Relaxed structures from a DFT study of Al on Mo's site in a stack of monoclinic HfO2(010) between Mo(110) electrodes

They can include metastable forms and reference structures, such as a clean host or a free molecule. Learned potentials proposed many of the starting structures, and made any amorphous part.

A periodic cell (AlHf56Mo74O112), relaxed in r2SCAN:
243
Lattice="10.59 0 0 -1.6816 10.0883 0 0.6864 0.2743 29.7696" pbc="T T T"
Mo 3.66 1.619 -0.002
Mo 1.247 3.602 0.029
Mo 6.818 7.63 0.028
Mo 9.151 2.906 0.068
Mo 1.412 6.33 0.125
Mo 1.711 8.91 0.071
Mo 9.011 0.214 0.169
Mo 6.694 5.017 0.163
Mo 4.972 0.596 2.149
Mo 7.621 1.245 2.181
Mo -0.192 1.931 2.239
Mo 2.47 2.604 2.204
Mo 5.171 3.274 2.15
Mo 7.923 3.968 2.19
Mo -0.021 4.61 2.209
Mo 2.745 5.308 2.155
Mo 5.412 5.949 2.19
Mo 8.165 6.693 2.217
Mo 0.263 7.269 2.199
Mo 3.031 7.995 2.159
Mo 5.709 8.659 2.171
Mo 8.454 9.354 2.214
Mo 0.551 10.001 2.189
Mo 8.873 0.25 4.405
Mo 1.006 0.931 4.411
Mo 3.712 1.609 4.379
Mo 6.426 2.276 4.384
Mo 9.128 2.94 4.415
Mo 1.256 3.612 4.401
Mo 3.962 4.287 4.379
Mo 6.666 4.964 4.407
Mo 9.389 5.628 4.438
Mo 1.503 6.296 4.382
Mo 4.24 6.987 4.403
Mo 6.944 7.647 4.391
Mo 1.772 8.988 4.373
Mo 4.476 9.662 4.401
Mo -0.954 8.325 4.451
Mo 2.967 7.956 6.539
Mo 4.947 0.553 6.584
Mo 7.654 1.263 6.585
Mo 10.352 1.917 6.64
Mo 2.526 2.62 6.583
Mo 5.202 3.287 6.61
Mo 7.916 3.964 6.639
Mo 0.034 4.636 6.598
Mo 2.724 5.296 6.585
Mo 5.469 5.986 6.62
Mo 0.309 7.323 6.624
Mo 8.44 9.32 6.626
Mo 0.555 10.031 6.618
Mo 8.115 6.625 6.701
Mo 5.727 8.686 6.696
Mo 6.392 2.224 8.667
Mo 9.175 2.964 8.695
Mo 9.484 5.588 8.748
Mo 4.034 7.031 8.656
Mo 1.815 8.975 8.727
Al 8.847 0.222 8.811
Mo 1.221 0.918 8.768
Mo 3.797 1.672 8.84
Mo 1.364 3.537 8.755
Mo 3.948 4.351 8.81
Mo -1.018 8.353 8.81
Mo 4.453 9.691 8.763
Mo 6.452 5.025 8.922
Mo 1.411 6.209 8.92
Mo 7.033 7.613 8.974
O 3.442 8.537 10.291
O 0.39 9.261 10.337
O 9.154 1.334 10.357
O 6.851 3.452 10.369
O 9.435 4.194 10.411
O 6.686 6.242 10.704
O 3.567 1.467 10.845
O 1.451 6.466 10.967
Hf 0.018 2.645 11.279
Hf 5.011 7.424 11.267
Hf 5.233 2.559 11.389
Hf -0.313 7.42 11.363
Hf 2.657 4.922 11.597
Hf 7.907 4.77 11.717
Hf 2.103 9.754 11.717
Hf 7.447 9.871 11.769
O 0.228 0.837 12.286
O 5.524 0.754 12.288
O 4.413 5.859 12.332
O 9.642 5.866 12.426
O 1.33 3.542 12.608
O 6.024 8.526 12.673
O 3.967 3.465 12.813
O 6.593 3.481 12.847
O 0.73 8.481 12.819
O 8.653 8.479 12.789
O 9.265 3.402 12.857
O 3.354 8.434 12.941
O 8.125 0.844 13.184
O 2.874 0.789 13.286
O 7.151 5.876 13.295
O 1.947 5.817 13.391
Hf 0.136 4.861 13.887
Hf 5.385 4.869 13.902
Hf 4.69 9.84 13.871
Hf -0.566 9.865 13.864
Hf 2.756 2.56 14.295
Hf 8.03 2.583 14.322
Hf 2.004 7.602 14.347
Hf 7.287 7.611 14.315
O 6.282 1.516 14.93
O 0.985 1.55 14.885
O 0.136 6.606 14.944
O 5.425 6.644 14.923
O 8.692 9.013 15.329
O 1.517 3.95 15.426
O 4.166 3.967 15.357
O 9.464 3.977 15.359
O 3.399 9.03 15.41
O 6.054 9.014 15.4
O 6.803 3.974 15.462
O 0.738 9.012 15.452
O 8.946 1.544 15.827
O 3.637 1.562 15.85
O 2.811 6.597 15.918
O 8.1 6.593 15.857
Hf 0.121 2.583 16.457
Hf 5.415 2.575 16.475
Hf -0.7 7.63 16.483
Hf 4.592 7.624 16.501
Hf 2.831 4.82 16.917
Hf 8.126 4.829 16.914
Hf 2.015 9.881 16.913
Hf 7.31 9.884 16.895
O 10.761 0.824 17.513
O 4.619 5.853 17.539
O 9.902 5.869 17.543
O 5.453 0.838 17.555
O 1.415 3.444 17.942
O 5.88 8.496 17.942
O 4.066 3.443 18.041
O 6.711 3.439 17.959
O 9.362 3.436 18.014
O 0.589 8.488 17.957
O 8.522 8.492 18.018
O 3.234 8.495 18.06
O 2.815 0.826 18.446
O 8.103 0.822 18.427
O 7.254 5.87 18.441
O 1.976 5.863 18.46
Hf 0.199 4.841 19.066
Hf 5.491 4.835 19.077
Hf -0.639 9.886 19.06
Hf 4.653 9.882 19.077
Hf 2.781 2.578 19.513
Hf 8.082 2.578 19.495
Hf 1.939 7.621 19.517
Hf 7.232 7.622 19.5
O 6.318 1.541 20.149
O 1.016 1.551 20.115
O 0.168 6.597 20.128
O 5.457 6.595 20.137
O 9.5 3.975 20.519
O 8.657 9.01 20.515
O 1.567 3.977 20.629
O 4.212 3.974 20.564
O 6.859 3.971 20.625
O 0.712 9.018 20.631
O 3.365 9.016 20.562
O 6.007 9.006 20.635
O 8.974 1.542 21.007
O 8.105 6.587 21.03
O 3.659 1.559 21.055
O 2.811 6.592 21.065
Hf 0.149 2.598 21.653
Hf 5.448 2.588 21.669
Hf -0.721 7.634 21.657
Hf 4.582 7.613 21.687
Hf 2.871 4.841 22.123
Hf 8.148 4.834 22.095
Hf 2.004 9.877 22.099
Hf 7.294 9.882 22.075
O 5.459 0.837 22.736
O 10.767 0.816 22.679
O 4.651 5.855 22.743
O 9.929 5.857 22.689
O 6.757 3.438 23.134
O 9.391 3.421 23.138
O 1.474 3.471 23.134
O 0.551 8.511 23.144
O 3.197 8.492 23.239
O 5.836 8.486 23.175
O 8.487 8.474 23.172
O 4.118 3.454 23.264
O 8.104 0.787 23.612
O 2.886 0.785 23.687
O 2.027 5.887 23.694
O 7.296 5.871 23.677
Hf 0.217 4.876 24.231
Hf -0.703 9.9 24.244
Hf 5.542 4.824 24.3
Hf 4.596 9.897 24.266
Hf 2.856 2.562 24.689
Hf 8.175 2.552 24.658
Hf 1.855 7.66 24.714
Hf 7.19 7.655 24.69
O 1.083 1.601 25.169
O 0.094 6.644 25.247
O 6.423 1.497 25.369
O 5.413 6.589 25.356
O 9.534 4 25.573
O 8.528 9.066 25.644
O 6.944 3.886 25.788
O 4.32 4.032 25.842
O 3.236 9.06 25.775
O 1.629 3.932 25.903
O 0.568 8.985 25.876
O 5.881 8.986 25.893
O 9.254 1.491 26.093
O 3.888 1.672 26.244
O 2.695 6.654 26.338
O 8 6.684 26.311
Hf 4.453 7.664 26.807
Hf 0.355 2.56 26.896
Hf 9.739 7.691 26.872
Hf 5.702 2.557 27
Hf 8.306 4.829 27.159
Hf 2.976 4.854 27.203
Hf 1.574 10.142 27.24
Hf 7.007 10.057 27.221
O 1.516 1.026 27.608
O 10.056 5.832 27.632
O 7.228 1.328 27.923
O 9.359 3.263 27.93
O 4.55 5.995 28.06
O 6.668 4.105 28.296
O 8.531 9.068 28.308
O 4.974 0.36 28.386
Mo 1.73 1.293 29.641
Mo 10.065 6.022 29.621
Mo 5.055 9.995 29.566
Mo 4.582 4.496 29.676
Mo 5.003 7.306 29.709
Mo -0.267 8.582 29.705
Mo 7.192 2.506 29.762

A periodic cell (AlHf56Mo74O112), relaxed in r2SCAN:
243
Lattice="10.59 0 0 -1.6816 10.0883 0 0.6864 0.2743 29.7696" pbc="T T T"
Mo 1.253 3.566 0.028
Mo 6.826 7.589 0.019
Mo 9.152 2.862 0.063
Mo 1.422 6.283 0.118
Mo 1.708 8.864 0.067
Mo 9.018 0.175 0.163
Mo 6.701 4.979 0.168
Mo 4.982 0.545 2.138
Mo 5.184 3.221 2.135
Mo 2.757 5.254 2.148
Mo 7.632 1.197 2.178
Mo -0.181 1.881 2.23
Mo 2.48 2.556 2.192
Mo 7.937 3.919 2.188
Mo -0.007 4.562 2.204
Mo 5.422 5.903 2.181
Mo 8.187 6.645 2.205
Mo 0.28 7.221 2.202
Mo 3.041 7.949 2.154
Mo 5.727 8.612 2.163
Mo 8.465 9.303 2.211
Mo 0.563 9.953 2.182
Mo 8.897 0.199 4.405
Mo 1.018 0.871 4.406
Mo 3.731 1.551 4.369
Mo 6.448 2.215 4.377
Mo 9.145 2.881 4.412
Mo 1.262 3.555 4.396
Mo 3.968 4.232 4.363
Mo 6.687 4.905 4.379
Mo 9.412 5.575 4.431
Mo 1.517 6.248 4.377
Mo 4.246 6.931 4.388
Mo 6.955 7.589 4.382
Mo -0.934 8.277 4.449
Mo 1.788 8.935 4.379
Mo 4.492 9.604 4.393
Mo 4.961 0.488 6.564
Mo 7.672 1.178 6.594
Mo 10.37 1.874 6.644
Mo 2.531 2.556 6.567
Mo 5.23 3.212 6.591
Mo 7.944 3.904 6.618
Mo 0.057 4.592 6.603
Mo 2.732 5.231 6.555
Mo 5.482 5.9 6.573
Mo 0.342 7.262 6.638
Mo 2.995 7.895 6.566
Mo 5.757 8.614 6.636
Mo 8.453 9.265 6.638
Mo 0.575 9.976 6.622
Mo 8.141 6.572 6.676
Mo 6.406 2.173 8.645
Mo 4.284 6.749 8.608
Mo 9.166 2.925 8.681
Mo 1.383 3.508 8.745
Mo 1.866 8.916 8.737
Al 8.858 0.178 8.827
Mo 1.232 0.864 8.787
Mo 3.798 1.641 8.8
Mo 3.944 4.209 8.786
Mo 9.457 5.578 8.789
Mo -0.991 8.281 8.778
Mo 4.428 9.581 8.758
Mo 6.609 4.965 8.864
Mo 1.509 6.212 8.914
Mo 6.939 7.469 8.933
O 9.226 1.29 10.331
O 6.114 9.211 10.282
O 0.366 9.275 10.324
O 6.872 3.466 10.38
O 9.52 4.122 10.413
O 3.255 8.948 10.437
O 3.567 1.482 10.807
O 1.442 6.491 10.975
Hf 0.088 2.613 11.274
Hf 4.705 7.771 11.289
Hf 5.221 2.601 11.369
Hf -0.334 7.434 11.356
Hf 2.701 4.979 11.557
Hf 8.002 4.685 11.743
Hf 1.985 9.855 11.818
Hf 7.367 9.883 11.827
O 4.424 6.002 12.248
O 0.2 0.846 12.331
O 5.442 0.846 12.404
O 9.663 5.867 12.445
O 1.346 3.569 12.61
O 3.967 3.55 12.791
O 8.594 8.492 12.808
O 5.937 8.553 12.791
O 9.272 3.394 12.861
O 6.594 3.494 12.86
O 0.658 8.517 12.858
O 3.293 8.483 12.95
O 7.092 5.96 13.096
O 8.094 0.886 13.213
O 2.809 0.868 13.335
O 1.965 5.847 13.399
Hf 5.365 4.938 13.816
Hf 0.162 4.881 13.893
Hf -0.621 9.903 13.907
Hf 4.654 9.896 13.925
Hf 2.743 2.64 14.313
Hf 7.249 7.625 14.296
Hf 8.021 2.62 14.362
Hf 1.968 7.618 14.372
O 0.97 1.602 14.918
O 5.433 6.643 14.931
O 6.302 1.552 14.996
O 0.144 6.62 14.965
O 4.165 4.016 15.333
O 8.659 9.037 15.345
O 1.513 3.994 15.446
O 9.464 4 15.36
O 6.032 9.029 15.437
O 3.376 9.058 15.42
O 6.801 4.029 15.452
O 0.711 9.044 15.473
O 8.94 1.567 15.847
O 8.105 6.594 15.813
O 3.628 1.608 15.853
O 2.811 6.629 15.926
Hf 0.109 2.61 16.481
Hf 5.399 2.63 16.479
Hf 4.587 7.648 16.508
Hf -0.719 7.654 16.491
Hf 2.828 4.855 16.929
Hf 8.114 4.859 16.915
Hf 2 9.923 16.924
Hf 7.293 9.903 16.912
O 10.745 0.847 17.533
O 5.429 0.88 17.57
O 4.612 5.884 17.551
O 9.886 5.899 17.552
O 1.407 3.471 17.955
O 4.054 3.477 18.046
O 6.701 3.469 17.96
O 9.347 3.467 18.022
O 0.575 8.512 17.967
O 5.864 8.517 17.963
O 8.507 8.508 18.021
O 3.221 8.526 18.059
O 8.085 0.847 18.435
O 7.24 5.902 18.436
O 2.797 0.855 18.452
O 1.963 5.891 18.461
Hf 0.187 4.865 19.073
Hf 5.485 4.859 19.086
Hf -0.65 9.905 19.069
Hf 4.635 9.91 19.079
Hf 2.771 2.604 19.522
Hf 8.072 2.601 19.503
Hf 1.93 7.647 19.521
Hf 7.219 7.644 19.51
O 1.01 1.571 20.126
O 0.161 6.618 20.136
O 5.452 6.612 20.148
O 6.309 1.565 20.157
O 9.492 3.993 20.526
O 8.646 9.026 20.52
O 1.556 3.999 20.635
O 4.204 3.992 20.568
O 6.85 3.994 20.628
O 0.702 9.038 20.637
O 3.354 9.034 20.564
O 5.994 9.027 20.644
O 8.966 1.559 21.01
O 8.098 6.603 21.034
O 3.65 1.576 21.059
O 2.804 6.609 21.066
Hf 0.141 2.612 21.66
Hf 5.438 2.604 21.675
Hf -0.73 7.648 21.663
Hf 4.571 7.631 21.692
Hf 8.14 4.85 22.1
Hf 2.863 4.859 22.127
Hf 1.995 9.894 22.103
Hf 7.285 9.897 22.079
O 5.451 0.85 22.738
O 10.759 0.829 22.684
O 4.642 5.871 22.748
O 9.921 5.871 22.695
O 9.383 3.434 23.142
O 1.468 3.481 23.139
O 6.75 3.451 23.137
O 0.544 8.521 23.148
O 3.189 8.505 23.24
O 5.828 8.495 23.181
O 8.478 8.488 23.177
O 4.109 3.467 23.265
O 8.096 0.798 23.614
O 2.878 0.795 23.692
O 2.019 5.896 23.696
O 7.287 5.882 23.68
Hf 0.209 4.881 24.235
Hf -0.711 9.908 24.247
Hf 5.533 4.833 24.301
Hf 4.588 9.905 24.268
Hf 2.85 2.571 24.693
Hf 8.168 2.561 24.661
Hf 1.85 7.668 24.715
Hf 7.182 7.663 24.694
O 1.076 1.609 25.171
O 0.09 6.648 25.248
O 6.412 1.509 25.361
O 5.407 6.595 25.362
O 9.526 4.004 25.576
O 8.521 9.07 25.652
O 6.934 3.893 25.793
O 4.31 4.032 25.837
O 3.23 9.064 25.776
O 1.621 3.936 25.908
O 0.561 8.988 25.873
O 5.872 8.992 25.896
O 9.246 1.492 26.091
O 3.884 1.671 26.247
O 2.691 6.657 26.337
O 7.995 6.685 26.311
Hf 4.447 7.667 26.812
Hf 0.347 2.558 26.898
Hf 9.739 7.684 26.871
Hf 5.697 2.556 26.995
Hf 8.294 4.83 27.167
Hf 2.97 4.856 27.203
Hf 1.572 10.138 27.237
Hf 7.015 10.051 27.22
O 1.507 1.015 27.604
O 10.049 5.821 27.625
O 7.213 1.307 27.91
O 9.346 3.257 27.929
O 4.549 5.984 28.053
O 6.65 4.084 28.307
O 8.538 9.041 28.311
O 4.975 0.307 28.388
Mo 1.733 1.257 29.635
Mo 10.089 5.994 29.616
Mo 5.062 9.959 29.558
Mo 4.609 4.444 29.652
Mo 5.011 7.268 29.709
Mo -0.258 8.546 29.698
Mo 4.352 1.849 29.764
Mo 7.211 2.465 29.752

A periodic cell (AlHf56Mo74O112), relaxed in r2SCAN:
243
Lattice="10.59 0 0 -1.6816 10.0883 0 0.6864 0.2743 29.7696" pbc="T T T"
Mo 3.66 1.595 -0.003
Mo 1.254 3.583 0.031
Mo 6.817 7.608 0.022
Mo 9.149 2.881 0.067
Mo 1.412 6.307 0.123
Mo 1.707 8.888 0.068
Mo 9.011 0.194 0.165
Mo 6.691 4.999 0.163
Mo 4.97 0.571 2.147
Mo 5.17 3.248 2.149
Mo 7.62 1.218 2.175
Mo -0.188 1.905 2.237
Mo 2.471 2.58 2.205
Mo 7.924 3.937 2.185
Mo -0.018 4.584 2.207
Mo 2.745 5.279 2.157
Mo 5.41 5.924 2.186
Mo 8.166 6.666 2.21
Mo 0.267 7.246 2.199
Mo 3.028 7.97 2.155
Mo 5.71 8.634 2.164
Mo 8.456 9.327 2.211
Mo 0.554 9.976 2.189
Mo 8.877 0.222 4.403
Mo 1.009 0.897 4.412
Mo 3.712 1.581 4.386
Mo 6.432 2.25 4.383
Mo 9.129 2.911 4.408
Mo 1.254 3.582 4.407
Mo 3.962 4.256 4.381
Mo 6.668 4.933 4.398
Mo 9.396 5.597 4.426
Mo 1.505 6.266 4.384
Mo 4.238 6.959 4.394
Mo 6.94 7.615 4.378
Mo -0.947 8.297 4.441
Mo 1.774 8.964 4.379
Mo 4.472 9.634 4.393
Mo 2.97 7.934 6.542
Mo 4.948 0.539 6.588
Mo 7.649 1.219 6.571
Mo 2.529 2.581 6.595
Mo 5.218 3.255 6.615
Mo 7.924 3.925 6.62
Mo 0.034 4.603 6.606
Mo 2.729 5.262 6.581
Mo 5.463 5.949 6.608
Mo 0.316 7.295 6.63
Mo 8.438 9.278 6.613
Mo 0.552 10.013 6.628
Mo 10.358 1.882 6.652
Mo 8.133 6.588 6.67
Mo 5.716 8.646 6.668
Mo 6.438 2.195 8.688
Mo 9.129 2.896 8.694
Mo 4.023 6.963 8.671
Mo 1.848 8.984 8.725
Al 8.919 0.234 8.807
Mo 1.081 0.908 8.821
Mo 3.783 1.646 8.845
Mo 1.403 3.543 8.755
Mo 3.943 4.301 8.815
Mo 9.488 5.553 8.757
Mo -0.978 8.315 8.774
Mo 4.449 9.653 8.772
Mo 6.521 5.005 8.88
Mo 1.414 6.183 8.913
Mo 7.024 7.512 8.855
O 6.266 9.259 10.196
O 3.456 8.514 10.311
O 0.42 9.231 10.324
O 6.813 3.485 10.391
O 9.419 4.138 10.407
O 6.742 6.284 10.695
O 3.56 1.474 10.848
O 1.469 6.501 10.958
Hf 5.081 7.437 11.232
Hf 0.085 2.703 11.259
Hf -0.302 7.429 11.348
Hf 5.21 2.582 11.397
Hf 2.687 4.981 11.593
Hf 7.915 4.768 11.722
Hf 2.104 9.759 11.72
Hf 7.425 9.859 11.801
O 0.176 0.894 12.244
O 5.522 0.773 12.288
O 4.432 5.927 12.345
O 9.654 5.869 12.406
O 1.35 3.585 12.601
O 3.971 3.51 12.821
O 0.711 8.507 12.822
O 6.009 8.512 12.758
O 8.642 8.496 12.768
O 9.276 3.42 12.865
O 6.594 3.495 12.859
O 3.318 8.485 12.975
O 8.115 0.875 13.157
O 2.853 0.821 13.271
O 7.162 5.89 13.299
O 1.946 5.851 13.391
Hf -0.577 9.898 13.846
Hf 0.138 4.883 13.886
Hf 5.392 4.894 13.909
Hf 4.676 9.854 13.881
Hf 2.759 2.586 14.298
Hf 8.033 2.607 14.323
Hf 7.275 7.624 14.332
Hf 1.99 7.629 14.357
O 6.287 1.534 14.937
O 0.978 1.579 14.87
O 0.123 6.626 14.942
O 5.438 6.649 14.955
O 8.684 9.03 15.313
O 1.52 3.969 15.423
O 4.17 3.986 15.363
O 9.466 3.998 15.364
O 0.721 9.045 15.447
O 3.394 9.049 15.431
O 6.044 9.035 15.422
O 6.807 3.992 15.467
O 3.635 1.579 15.845
O 8.948 1.559 15.822
O 2.807 6.615 15.921
O 8.098 6.61 15.874
Hf 0.12 2.601 16.456
Hf 5.416 2.591 16.478
Hf -0.708 7.65 16.482
Hf 4.587 7.643 16.514
Hf 2.831 4.838 16.921
Hf 8.127 4.845 16.92
Hf 2.009 9.898 16.916
Hf 7.306 9.903 16.899
O 10.763 0.839 17.508
O 9.904 5.886 17.545
O 5.446 0.856 17.562
O 4.612 5.871 17.553
O 1.415 3.459 17.94
O 9.362 3.449 18.016
O 4.065 3.456 18.044
O 6.71 3.452 17.963
O 0.587 8.503 17.955
O 5.876 8.509 17.956
O 8.517 8.511 18.016
O 3.229 8.512 18.068
O 2.81 0.842 18.448
O 8.098 0.839 18.426
O 7.253 5.882 18.448
O 1.973 5.877 18.463
Hf 5.489 4.847 19.082
Hf 0.197 4.854 19.067
Hf -0.641 9.899 19.06
Hf 4.648 9.895 19.082
Hf 2.78 2.592 19.515
Hf 8.08 2.592 19.499
Hf 1.936 7.634 19.52
Hf 7.229 7.636 19.503
O 1.012 1.564 20.114
O 0.165 6.608 20.131
O 5.457 6.605 20.144
O 6.317 1.553 20.154
O 9.498 3.986 20.521
O 8.654 9.02 20.515
O 1.564 3.988 20.63
O 4.21 3.984 20.567
O 6.857 3.983 20.629
O 0.709 9.03 20.63
O 3.363 9.026 20.567
O 6.004 9.018 20.639
O 8.972 1.551 21.007
O 8.102 6.598 21.034
O 3.656 1.569 21.056
O 2.809 6.601 21.067
Hf 0.147 2.606 21.654
Hf 5.445 2.597 21.672
Hf -0.724 7.642 21.658
Hf 4.579 7.622 21.69
Hf 8.145 4.844 22.097
Hf 2.868 4.85 22.125
Hf 2.001 9.886 22.1
Hf 7.292 9.891 22.076
O 5.456 0.844 22.737
O 10.766 0.823 22.679
O 4.648 5.863 22.746
O 9.927 5.865 22.691
O 6.754 3.445 23.137
O 9.388 3.428 23.139
O 1.472 3.476 23.135
O 0.549 8.516 23.144
O 3.194 8.499 23.24
O 5.833 8.491 23.178
O 8.484 8.482 23.174
O 4.115 3.461 23.265
O 8.102 0.793 23.612
O 2.883 0.79 23.689
O 2.024 5.892 23.695
O 7.292 5.877 23.679
Hf 0.213 4.879 24.232
Hf -0.705 9.904 24.244
Hf 5.538 4.829 24.302
Hf 4.593 9.901 24.267
Hf 2.853 2.566 24.69
Hf 8.172 2.557 24.658
Hf 1.853 7.665 24.713
Hf 7.187 7.66 24.692
O 1.079 1.604 25.169
O 0.092 6.647 25.247
O 6.419 1.503 25.365
O 5.411 6.592 25.36
O 9.53 4.002 25.574
O 8.525 9.069 25.647
O 6.939 3.889 25.79
O 4.314 4.033 25.841
O 3.234 9.063 25.775
O 1.624 3.934 25.904
O 0.564 8.987 25.873
O 5.877 8.989 25.894
O 9.249 1.492 26.092
O 3.886 1.672 26.245
O 2.693 6.657 26.336
O 7.998 6.685 26.31
Hf 4.45 7.667 26.81
Hf 0.35 2.558 26.896
Hf 9.739 7.687 26.871
Hf 5.7 2.553 26.998
Hf 8.299 4.829 27.163
Hf 2.971 4.858 27.199
Hf 1.572 10.14 27.238
Hf 7.012 10.054 27.22
O 1.513 1.023 27.607
O 10.052 5.827 27.631
O 7.22 1.316 27.916
O 9.354 3.262 27.932
O 4.545 5.989 28.058
O 6.66 4.092 28.3
O 8.533 9.048 28.308
O 4.972 0.339 28.387
Mo 1.731 1.273 29.642
Mo 10.07 6.004 29.62
Mo 5.057 9.975 29.56
Mo 4.586 4.473 29.67
Mo 5 7.283 29.712
Mo -0.267 8.563 29.708
Mo 7.191 2.482 29.758
